Relaxed structures from a DFT study of interstitial Cu at the Σ5 (001) twist grain boundary in diamond-cubic Si

They can include metastable forms and reference structures, such as a clean host or a free molecule. Learned potentials proposed many of the starting structures, and made any amorphous part.

A periodic cell (CuSi252, charge +1), relaxed in r2SCAN:
253
Lattice="8.6081 8.6081 0 -8.6081 8.6081 0 1.5371 -4.3035 33.903" pbc="T T T"
Si 1.23 3.555 0.377
Si 1.23 12.164 0.376
Si -6.231 10.2 0.616
Si 2.377 10.201 0.615
Si -2.561 10.751 0.884
Si 6.048 10.752 0.884
Si -1.693 5.998 1.107
Si -1.694 14.606 1.107
Si -3.527 7.432 1.503
Si 5.081 7.432 1.503
Si -7.833 8.736 1.501
Si 0.775 8.736 1.501
Si -5.361 5.997 1.894
Si 3.247 5.997 1.894
Si -4.494 10.75 2.117
Si 4.114 10.75 2.117
Si -0.823 1.598 2.385
Si -0.823 10.206 2.385
Si 0.329 3.558 2.626
Si 0.329 12.166 2.626
Si -6.854 7.331 3.119
Si 1.755 7.331 3.119
Si -1.231 5.231 3.243
Si -1.231 13.839 3.242
Si 3.696 4.107 3.253
Si -3.637 8.949 3.335
Si 4.97 8.948 3.336
Si 3.696 12.715 3.253
Si 1.863 3.295 4.449
Si 1.863 11.902 4.448
Si -1.786 9.789 4.478
Si 6.822 9.789 4.477
Si -3.148 4.762 4.555
Si 5.46 4.762 4.556
Si 0.143 6.498 4.577
Si 0.143 15.106 4.576
Si -5.294 8.157 4.655
Si 3.314 8.156 4.655
Si -6.041 10.035 5.831
Si 2.567 10.035 5.832
Si -2.456 2.985 5.884
Si -4.193 6.462 5.883
Si 4.415 6.461 5.883
Si -0.772 8.217 5.876
Si 7.836 8.217 5.876
Si -2.457 11.593 5.885
Si 0.978 4.818 5.972
Si 0.978 13.426 5.972
Si -2.505 7.374 7.232
Si 6.104 7.374 7.232
Si -4.249 10.806 7.211
Si 4.36 10.806 7.21
Si 0.919 0.529 7.253
Si -0.764 3.884 7.266
Si -5.884 5.623 7.287
Si 2.724 5.622 7.289
Si 0.919 9.137 7.253
Si -0.763 12.491 7.266
Si 3.535 3.897 8.628
Si -1.651 5.641 8.574
Si 6.959 5.641 8.574
Si -6.76 7.389 8.579
Si 1.847 7.388 8.58
Si -3.377 9.086 8.59
Si 5.232 9.085 8.588
Si 3.535 12.506 8.625
Si 0.07 2.197 8.677
Si 0.07 10.804 8.678
Si 0.099 6.505 9.9
Si 0.101 15.114 9.899
Si -1.677 1.315 9.997
Si 1.819 3.061 10.005
Si -3.366 4.803 9.951
Si 5.244 4.804 9.951
Si -5.061 8.225 9.988
Si 3.548 8.225 9.988
Si -1.677 9.922 9.999
Si 1.821 11.669 10.002
Si 2.674 1.327 11.346
Si -2.554 3.079 11.29
Si 0.931 4.819 11.313
Si -0.748 8.173 11.325
Si 7.862 8.175 11.323
Si 2.676 9.936 11.345
Si -2.553 11.689 11.291
Si 0.935 13.427 11.309
Si -4.191 6.504 11.367
Si 4.42 6.504 11.367
Si -0.809 3.883 12.608
Si -0.804 12.495 12.605
Si 0.943 0.483 12.705
Si 4.362 2.242 12.694
Si -5.981 5.715 12.693
Si 2.627 5.718 12.691
Si -2.397 7.273 12.745
Si 6.213 7.281 12.744
Si 0.946 9.091 12.7
Si 4.365 10.847 12.695
Si -3.144 9.154 13.919
Si 5.464 9.154 13.927
Si 0.027 2.203 14.003
Si 3.319 3.942 14.022
Si 0.033 10.812 13.997
Si 3.322 12.547 14.023
Si -1.695 5.407 14.133
Si 6.928 5.418 14.127
Si -6.654 7.516 14.105
Si 1.96 7.521 14.101
Si -4.797 8.354 15.24
Si 3.809 8.361 15.25
Si 1.399 3.473 15.336
Si -3.525 4.59 15.333
Si 5.09 4.607 15.313
Si 1.409 12.073 15.336
Si -1.578 9.976 15.449
Si -1.584 1.37 15.462
Si -0.163 5.145 15.958
Si -0.141 13.751 15.951
Si 1.004 -1.497 16.212
Si 0.998 7.099 16.192
Si -3.928 6.564 16.463
Si 4.663 6.556 16.468
Si -3.073 2.702 16.696
Si 5.537 2.713 16.657
Si -0.615 -0.041 17.082
Si 3.696 1.288 17.053
Si -0.597 8.575 17.069
Si 3.702 9.873 17.086
Si 1.849 2.695 17.47
Si 1.875 11.32 17.476
Si -5.85 6.566 17.707
Si 2.729 6.553 17.7
Si -2.198 7.117 17.964
Si 6.396 7.099 17.974
Si -1.059 5.149 18.215
Si 7.581 5.155 18.207
Si 0.359 1.361 18.7
Si 0.39 9.963 18.692
Si -2.613 3.472 18.833
Si 5.997 3.481 18.794
Si 2.287 4.582 18.824
Si 2.325 13.206 18.847
Si -5.004 8.409 18.921
Si 3.588 8.354 18.917
Si 0.474 5.405 20.04
Si 0.486 14.001 20.039
Si 4.055 3.959 20.127
Si -3.141 7.52 20.073
Si 5.435 7.514 20.068
Si 1.904 0.524 20.243
Cu 4.943 1.671 20.173
Si -1.241 2.199 20.166
Si -4.526 3.936 20.153
Si 1.945 9.154 20.246
Si -1.202 10.798 20.164
Si 1.174 -1.352 21.426
Si 1.209 7.266 21.412
Si -2.167 0.487 21.466
Si 2.972 2.209 21.52
Si -3.848 5.716 21.486
Si 4.782 5.705 21.485
Si -2.088 9.051 21.519
Si 3.041 10.844 21.491
Si -0.401 3.878 21.563
Si -0.395 12.484 21.573
Si -0.472 -0.429 22.828
Si -5.644 6.493 22.807
Si 2.986 6.496 22.806
Si 4.73 1.316 22.863
Si 1.319 3.099 22.937
Si -2.145 4.806 22.852
Si 6.47 4.798 22.857
Si -0.398 8.153 22.879
Si 4.728 9.938 22.851
Si 1.353 11.678 22.902
Si 0.44 1.3 24.189
Si -3.025 3.069 24.2
Si 5.587 3.067 24.202
Si -6.436 4.796 24.245
Si -1.302 6.487 24.247
Si 7.306 6.501 24.235
Si -4.775 8.198 24.194
Si 3.846 8.215 24.192
Si 0.46 9.924 24.204
Si 2.183 4.813 24.256
Si -1.288 2.194 25.545
Si -1.285 10.797 25.548
Si 2.143 0.473 25.585
Si -4.721 3.918 25.603
Si 3.891 3.916 25.607
Si 0.434 5.645 25.587
Si 9.038 5.646 25.573
Si -3.042 7.353 25.559
Si 5.566 7.352 25.557
Si 2.154 9.078 25.594
Si 1.285 -1.258 26.932
Si -2.173 0.471 26.902
Si -0.426 3.914 26.927
Si 8.18 3.919 26.922
Si -3.852 5.643 26.95
Si 1.286 7.353 26.939
Si -2.174 9.078 26.905
Si 2.999 2.197 26.963
Si 4.759 5.644 26.951
Si 3.004 10.807 26.966
Si -0.46 -0.411 28.26
Si 4.738 1.322 28.305
Si 1.272 3.081 28.323
Si -2.126 4.784 28.313
Si 6.483 4.784 28.314
Si -5.591 6.498 28.272
Si 3.019 6.497 28.274
Si -0.461 8.197 28.264
Si 4.741 9.93 28.305
Si 1.27 11.691 28.32
Si 0.364 1.315 29.599
Si 0.363 9.926 29.599
Si 3.856 -0.413 29.651
Si -3.013 3.062 29.653
Si 5.594 3.062 29.652
Si -6.431 4.82 29.673
Si 2.178 4.819 29.675
Si -1.262 6.5 29.698
Si 7.348 6.501 29.697
Si 3.858 8.196 29.651
Si 2.105 0.515 30.932
Si 2.105 9.123 30.93
Si -1.322 2.158 31.009
Si 7.284 2.158 31.008
Si -4.734 3.901 31.031
Si 3.875 3.901 31.033
Si -3.056 7.287 31.022
Si 5.553 7.287 31.022
Si 0.526 -2.88 31.081
Si 0.525 5.728 31.082
Si -0.228 3.849 32.249
Si 8.379 3.85 32.249
Si -2.364 0.46 32.345
Si 2.946 2.19 32.331
Si -2.364 9.067 32.345
Si 2.945 10.799 32.33
Si -3.728 5.48 32.427
Si 4.881 5.481 32.427
Si 1.231 -1.011 32.46
Si 1.231 7.598 32.458
Si -1.879 4.643 33.574
Si 6.729 4.643 33.574
Si -0.603 -0.195 33.651
Si 4.325 0.924 33.66
Si -0.603 8.413 33.651
Si 4.325 9.533 33.66
Si 1.335 3.029 33.784
Si 1.334 11.636 33.783

A periodic cell (CuSi252, charge +1), relaxed in r2SCAN:
253
Lattice="8.6081 8.6081 0 -8.6081 8.6081 0 1.5371 -4.3035 33.903" pbc="T T T"
Si 1.13 3.489 0.185
Si 1.13 12.097 0.184
Si -6.331 10.134 0.426
Si 2.277 10.134 0.426
Si -2.662 10.685 0.695
Si 5.946 10.686 0.695
Si -1.794 5.932 0.917
Si -1.794 14.539 0.916
Si -3.628 7.366 1.313
Si 4.981 7.365 1.312
Si -7.933 8.67 1.31
Si 0.675 8.669 1.31
Si -5.461 5.93 1.703
Si 3.148 5.93 1.704
Si -4.594 10.683 1.928
Si 4.014 10.682 1.927
Si -0.923 1.532 2.194
Si -0.923 10.139 2.194
Si 0.229 3.492 2.434
Si 0.229 12.099 2.433
Si -6.953 7.265 2.928
Si 1.655 7.264 2.928
Si 3.597 4.041 3.063
Si -1.33 5.164 3.051
Si -3.737 8.881 3.144
Si 4.872 8.881 3.144
Si 3.596 12.648 3.062
Si -1.33 13.771 3.051
Si 1.763 3.227 4.256
Si -1.885 9.721 4.286
Si 6.723 9.721 4.285
Si 1.764 11.834 4.255
Si -3.247 4.694 4.363
Si 5.362 4.694 4.364
Si 0.045 6.43 4.385
Si 0.044 15.037 4.385
Si -5.394 8.09 4.463
Si 3.215 8.088 4.463
Si -6.141 9.968 5.639
Si 2.47 9.967 5.638
Si -2.556 2.917 5.691
Si -4.293 6.394 5.688
Si 4.317 6.394 5.691
Si -0.87 8.149 5.684
Si 7.736 8.148 5.683
Si -2.555 11.524 5.692
Si 0.879 4.75 5.78
Si 0.88 13.356 5.779
Si -2.604 7.306 7.037
Si 6.006 7.307 7.041
Si -4.347 10.738 7.018
Si 4.261 10.739 7.018
Si 0.82 0.457 7.058
Si -0.864 3.815 7.072
Si -5.982 5.553 7.093
Si 2.626 5.555 7.095
Si 0.823 9.069 7.059
Si -0.862 12.421 7.073
Si 3.436 3.831 8.434
Si -1.753 5.571 8.379
Si 6.862 5.572 8.379
Si -6.861 7.315 8.384
Si 1.751 7.32 8.387
Si -3.478 9.016 8.394
Si 5.135 9.021 8.398
Si 3.438 12.439 8.434
Si -0.034 2.124 8.479
Si -0.024 10.735 8.484
Si -0.001 6.436 9.699
Si 0.002 15.041 9.708
Si -1.775 1.247 9.811
Si 1.719 2.983 9.8
Si -3.464 4.736 9.763
Si 5.148 4.734 9.758
Si -5.159 8.145 9.791
Si 3.448 8.164 9.796
Si -1.775 9.85 9.799
Si 1.721 11.608 9.81
Si 2.564 1.245 11.14
Si -2.652 3.013 11.104
Si 0.827 4.741 11.101
Si -0.864 8.093 11.127
Si 7.763 8.101 11.13
Si -2.639 11.62 11.092
Si 0.835 13.36 11.127
Si -4.292 6.43 11.182
Si 4.368 6.463 11.17
Si 2.582 9.879 11.151
Si -0.906 3.824 12.426
Si 2.567 5.63 12.427
Si -0.909 12.433 12.422
Si 0.846 0.398 12.509
Si -6.081 5.647 12.513
Si 0.813 9.062 12.475
Si -4.324 10.729 12.462
Si 4.266 10.785 12.514
Si -2.5 7.198 12.566
Si 6.134 7.217 12.58
Si -3.249 9.069 13.748
Si 5.375 9.097 13.744
Si -0.103 2.108 13.792
Si 3.262 3.8 13.808
Si -0.079 10.756 13.823
Si 3.216 12.477 13.843
Si -6.755 7.446 13.926
Si 1.891 7.611 13.928
Si -1.8 5.335 13.961
Si 6.823 5.341 13.957
Cu 1.656 5.418 14.565
Si 4.985 4.52 15.143
Si -4.91 8.296 15.073
Si 3.749 8.329 15.107
Si 1.3 3.242 15.192
Si -3.635 4.526 15.156
Si 1.305 12.006 15.164
Si -1.685 1.3 15.293
Si -1.697 9.923 15.272
Si -0.312 5.064 15.83
Si -0.259 13.675 15.786
Si 0.891 -1.578 16.02
Si 0.882 7.098 16.069
Si -4.056 6.491 16.289
Si 4.557 6.484 16.288
Si 5.426 2.64 16.52
Si -3.158 2.653 16.524
Si -0.707 -0.11 16.909
Si 3.604 1.191 16.92
Si -0.757 8.532 16.922
Si 3.619 9.833 16.936
Si 1.765 11.245 17.303
Si 1.772 2.62 17.359
Si -5.985 6.485 17.527
Si 2.633 6.508 17.541
Si -2.332 7.043 17.8
Si 6.298 7.029 17.797
Si 7.454 5.071 18.038
Si -1.158 5.105 18.095
Si 0.277 9.91 18.535
Si 0.266 1.278 18.55
Si -2.708 3.407 18.668
Si 5.894 3.403 18.658
Si 2.212 4.54 18.675
Si -5.123 8.282 18.749
Si 2.21 13.13 18.667
Si 3.502 8.306 18.758
Si 0.391 5.346 19.892
Si -3.279 7.449 19.905
Si 5.345 7.449 19.895
Si 0.378 13.944 19.863
Si -1.335 2.134 19.999
Si -4.636 3.868 19.976
Si 3.975 3.868 19.975
Si -1.337 10.743 19.99
Si 1.84 0.469 20.08
Si 1.839 9.087 20.074
Si 1.085 -1.408 21.247
Si 2.934 2.168 21.314
Si -3.944 5.641 21.307
Si 4.668 5.645 21.303
Si 1.093 7.216 21.256
Si -2.263 9.031 21.29
Si 6.345 9.03 21.295
Si 2.934 10.778 21.316
Si -0.493 3.807 21.401
Si -0.495 12.417 21.391
Si -5.737 6.43 22.631
Si 2.878 6.434 22.632
Si -0.566 -0.496 22.652
Si 4.625 1.264 22.671
Si 1.251 3.006 22.73
Si -2.246 4.736 22.677
Si 6.363 4.736 22.673
Si -0.569 8.116 22.654
Si 4.624 9.87 22.672
Si 1.246 11.618 22.726
Si 0.342 1.24 24.005
Si -3.127 3.001 24.021
Si 5.482 3.003 24.02
Si -4.871 8.15 24.01
Si 3.739 8.15 24.015
Si 0.341 9.852 24.005
Si -6.536 4.734 24.065
Si 2.074 4.736 24.064
Si -1.406 6.435 24.052
Si 7.202 6.434 24.051
Si 2.04 0.406 25.402
Si -1.387 2.126 25.361
Si -4.823 3.853 25.421
Si 3.786 3.853 25.421
Si 0.328 5.582 25.39
Si 8.935 5.582 25.39
Si -3.146 7.289 25.372
Si 5.464 7.288 25.374
Si 2.038 9.015 25.402
Si -1.388 10.736 25.362
Si 1.181 -1.322 26.748
Si -2.275 0.406 26.718
Si -0.53 3.853 26.736
Si 8.077 3.854 26.737
Si 1.181 7.286 26.748
Si -2.276 9.014 26.717
Si 2.896 2.133 26.777
Si -3.954 5.579 26.764
Si 4.655 5.58 26.765
Si 2.896 10.741 26.777
Si -0.563 -0.476 28.075
Si 4.635 1.257 28.116
Si 1.167 3.019 28.134
Si -2.228 4.719 28.125
Si 6.38 4.719 28.127
Si -5.694 6.433 28.086
Si 2.914 6.434 28.086
Si -0.565 8.132 28.074
Si 4.635 9.865 28.116
Si 1.167 11.627 28.134
Si 0.261 1.252 29.41
Si 0.261 9.86 29.41
Si 3.754 -0.477 29.463
Si -3.116 2.997 29.463
Si 5.491 2.997 29.463
Si -6.533 4.755 29.486
Si 2.075 4.755 29.486
Si -1.364 6.435 29.509
Si 7.245 6.435 29.51
Si 3.754 8.131 29.463
Si 2.003 0.45 30.742
Si 2.002 9.058 30.742
Si -1.426 2.093 30.819
Si 7.182 2.092 30.819
Si -4.836 3.836 30.843
Si 3.772 3.836 30.843
Si -3.158 7.222 30.833
Si 5.45 7.222 30.833
Si 0.423 -2.945 30.893
Si 0.423 5.662 30.892
Si 2.844 2.125 32.141
Si -0.331 3.784 32.059
Si 8.278 3.784 32.059
Si 2.844 10.733 32.141
Si -2.465 0.394 32.156
Si -3.829 5.415 32.237
Si 4.78 5.415 32.237
Si -2.465 9.002 32.156
Si 1.129 -1.076 32.27
Si 1.129 7.532 32.269
Si -1.98 4.577 33.384
Si 6.628 4.577 33.384
Si -0.705 -0.261 33.462
Si 4.224 0.859 33.47
Si -0.704 8.347 33.462
Si 4.223 9.467 33.47
Si 1.233 2.963 33.594
Si 1.234 11.571 33.594

A periodic cell (CuSi252, charge +1), relaxed in r2SCAN:
253
Lattice="8.6081 8.6081 0 -8.6081 8.6081 0 1.5371 -4.3035 33.903" pbc="T T T"
Si 1.147 3.525 0.167
Si 1.147 12.133 0.166
Si -6.314 10.17 0.407
Si 2.295 10.17 0.408
Si -2.644 10.721 0.677
Si 5.964 10.721 0.677
Si -1.776 5.968 0.899
Si -1.776 14.575 0.9
Si -3.61 7.402 1.295
Si 4.998 7.402 1.296
Si -7.916 8.705 1.292
Si 0.693 8.705 1.293
Si -5.443 5.966 1.685
Si 3.165 5.966 1.686
Si -4.577 10.718 1.91
Si 4.031 10.718 1.91
Si -0.905 1.568 2.177
Si -0.905 10.176 2.177
Si 0.248 3.528 2.417
Si 0.248 12.135 2.416
Si -6.935 7.3 2.91
Si 1.674 7.3 2.913
Si 3.614 4.076 3.045
Si -1.311 5.2 3.034
Si 3.615 12.685 3.045
Si -1.312 13.807 3.035
Si -3.719 8.917 3.127
Si 4.889 8.917 3.128
Si 1.782 3.263 4.24
Si 1.783 11.871 4.239
Si -3.228 4.731 4.346
Si 5.379 4.728 4.348
Si -1.867 9.757 4.269
Si 6.741 9.757 4.269
Si 0.063 6.466 4.369
Si -5.376 8.125 4.447
Si 3.234 8.124 4.449
Si 0.063 15.074 4.368
Si -6.12 10.004 5.623
Si 2.487 10.005 5.622
Si -2.536 2.954 5.676
Si -4.273 6.43 5.673
Si 4.335 6.427 5.675
Si -0.851 8.187 5.667
Si 7.754 8.184 5.668
Si -2.536 11.559 5.678
Si 0.9 4.787 5.766
Si 0.899 13.393 5.764
Si 0.839 0.495 7.043
Si -2.584 7.344 7.022
Si 6.026 7.336 7.024
Si 0.84 9.106 7.044
Si -4.33 10.774 7.005
Si 4.282 10.774 7.001
Si -0.843 3.851 7.057
Si -5.961 5.59 7.078
Si 2.646 5.591 7.083
Si -0.843 12.461 7.058
Si 3.457 3.866 8.421
Si -1.716 5.616 8.361
Si 6.879 5.605 8.371
Si -6.846 7.35 8.371
Si 1.773 7.361 8.371
Si 5.143 9.046 8.377
Si -3.451 9.054 8.384
Si 3.451 12.471 8.418
Si -0.004 2.166 8.469
Si -0.011 10.773 8.467
Si -3.434 4.767 9.729
Si 5.163 4.773 9.749
Si 0.028 6.479 9.692
Si 0.024 15.072 9.7
Si -1.739 1.234 9.772
Si 1.743 3.027 9.799
Si -5.155 8.21 9.772
Si 3.468 8.192 9.79
Si -1.757 9.898 9.794
Si 1.738 11.637 9.795
Si -2.596 3.015 11.047
Si 0.867 4.795 11.099
Si 7.785 8.122 11.134
Si -0.814 8.153 11.11
Si 2.588 9.91 11.138
Si -2.633 11.661 11.09
Si 0.857 13.383 11.111
Si 2.592 1.3 11.154
Si -4.266 6.489 11.155
Si 4.338 6.471 11.167
Si -0.867 3.867 12.405
Si -0.89 12.464 12.414
Si 0.859 0.451 12.506
Si 4.283 2.217 12.495
Si -6.069 5.672 12.514
Si 2.549 5.686 12.496
Si -2.458 7.282 12.547
Si 0.868 9.062 12.508
Si 4.268 10.795 12.52
Cu -3.54 4.584 12.646
Si 6.126 7.237 12.55
Si -3.235 9.136 13.735
Si 5.389 9.111 13.741
Si -0.064 2.17 13.809
Si 3.234 3.909 13.828
Si -0.072 10.77 13.802
Si 6.824 5.374 13.938
Si -6.733 7.491 13.915
Si 1.871 7.483 13.906
Si 3.16 12.476 13.907
Si -1.707 5.441 13.957
Si 1.323 3.422 15.143
Si 4.995 4.559 15.136
Si -4.888 8.34 15.053
Si 3.719 8.325 15.053
Si -3.62 4.566 15.165
Si 1.24 12.027 15.199
Si -1.664 1.331 15.274
Si -1.672 9.943 15.276
Si -0.227 5.079 15.81
Si -0.277 13.733 15.781
Si 0.913 -1.544 16.005
Si 0.906 7.064 15.998
Si -4.02 6.549 16.27
Si 4.58 6.525 16.271
Si -3.156 2.66 16.499
Si 5.448 2.674 16.501
Si -0.684 -0.072 16.894
Si 3.616 1.237 16.893
Si -0.684 8.538 16.892
Si 3.609 9.839 16.885
Si 1.778 2.667 17.288
Si 1.777 11.269 17.311
Si -5.956 6.516 17.503
Si 2.646 6.519 17.503
Si -2.287 7.079 17.781
Si 6.31 7.082 17.779
Si -1.153 5.111 18.042
Si 7.454 5.12 18.034
Si 0.29 1.332 18.516
Si 0.286 9.932 18.526
Si -2.709 3.434 18.64
Si 5.904 3.438 18.641
Si 2.227 4.557 18.646
Si -5.105 8.323 18.721
Si 3.498 8.326 18.721
Si 2.227 13.168 18.651
Si 0.398 5.37 19.849
Si 0.393 13.984 19.844
Si -3.257 7.489 19.873
Si 5.346 7.491 19.873
Si 1.855 0.509 20.049
Si -1.323 2.167 19.968
Si -4.624 3.9 19.959
Si 3.986 3.901 19.956
Si -1.325 10.779 19.972
Si 1.854 9.115 20.056
Si 1.1 -1.366 21.222
Si 1.101 7.239 21.226
Si 2.949 2.201 21.292
Si -3.926 5.681 21.28
Si 4.681 5.681 21.278
Si -2.25 9.067 21.271
Si 6.357 9.067 21.27
Si 2.948 10.809 21.296
Si -0.482 3.841 21.371
Si -0.478 12.453 21.37
Si -0.554 -0.46 22.628
Si 6.378 4.773 22.649
Si -5.72 6.468 22.605
Si 2.889 6.466 22.607
Si -0.553 8.148 22.629
Si 4.639 1.298 22.651
Si 1.262 3.04 22.703
Si -2.23 4.772 22.652
Si 4.64 9.906 22.652
Si 1.262 11.651 22.705
Si 0.355 1.276 23.981
Si -3.111 3.038 24
Si 5.497 3.038 23.998
Si -6.52 4.771 24.04
Si 2.088 4.769 24.04
Si -1.39 6.469 24.029
Si 7.217 6.469 24.028
Si -4.857 8.184 23.989
Si 3.752 8.184 23.99
Si 0.356 9.884 23.982
Si -1.372 2.162 25.34
Si -1.373 10.771 25.339
Si 2.053 0.442 25.379
Si -4.808 3.889 25.399
Si 3.8 3.888 25.398
Si 0.343 5.617 25.367
Si 8.951 5.617 25.367
Si -3.131 7.323 25.351
Si 5.478 7.323 25.351
Si 2.054 9.05 25.38
Si 1.196 -1.287 26.726
Si -2.261 0.441 26.696
Si -0.514 3.888 26.715
Si 8.094 3.889 26.715
Si -3.938 5.615 26.744
Si 4.67 5.614 26.743
Si 1.197 7.321 26.726
Si -2.261 9.049 26.695
Si 2.912 2.168 26.755
Si 2.911 10.776 26.755
Si -0.548 -0.441 28.054
Si 4.651 1.292 28.095
Si 1.184 3.054 28.113
Si -2.212 4.754 28.105
Si 6.396 4.754 28.105
Si -5.678 6.469 28.065
Si 2.93 6.469 28.065
Si -0.548 8.167 28.053
Si 4.651 9.901 28.095
Si 1.183 11.662 28.113
Si 3.77 -0.442 29.443
Si 0.277 1.287 29.39
Si -3.1 3.032 29.443
Si 5.508 3.032 29.442
Si 3.77 8.166 29.442
Si 0.277 9.895 29.39
Si -6.517 4.791 29.466
Si 2.092 4.79 29.466
Si -1.348 6.47 29.489
Si 7.26 6.47 29.489
Si 2.019 0.486 30.723
Si 2.019 9.094 30.723
Si -1.409 2.128 30.799
Si 7.199 2.128 30.799
Si -4.82 3.872 30.823
Si 3.789 3.872 30.823
Si -3.142 7.258 30.814
Si 5.466 7.258 30.814
Si 0.439 -2.91 30.873
Si 0.44 5.698 30.873
Si -0.314 3.819 32.041
Si 8.294 3.819 32.041
Si -2.448 0.429 32.137
Si 2.861 2.161 32.122
Si -2.448 9.037 32.137
Si 2.861 10.769 32.122
Si -3.811 5.45 32.218
Si 4.797 5.45 32.219
Si 1.146 -1.041 32.251
Si 1.146 7.567 32.25
Si -0.687 -0.225 33.444
Si -1.963 4.613 33.366
Si 6.645 4.613 33.366
Si -0.687 8.383 33.444
Si 4.241 0.895 33.452
Si 4.241 9.503 33.451
Si 1.251 2.999 33.575
Si 1.251 11.606 33.575
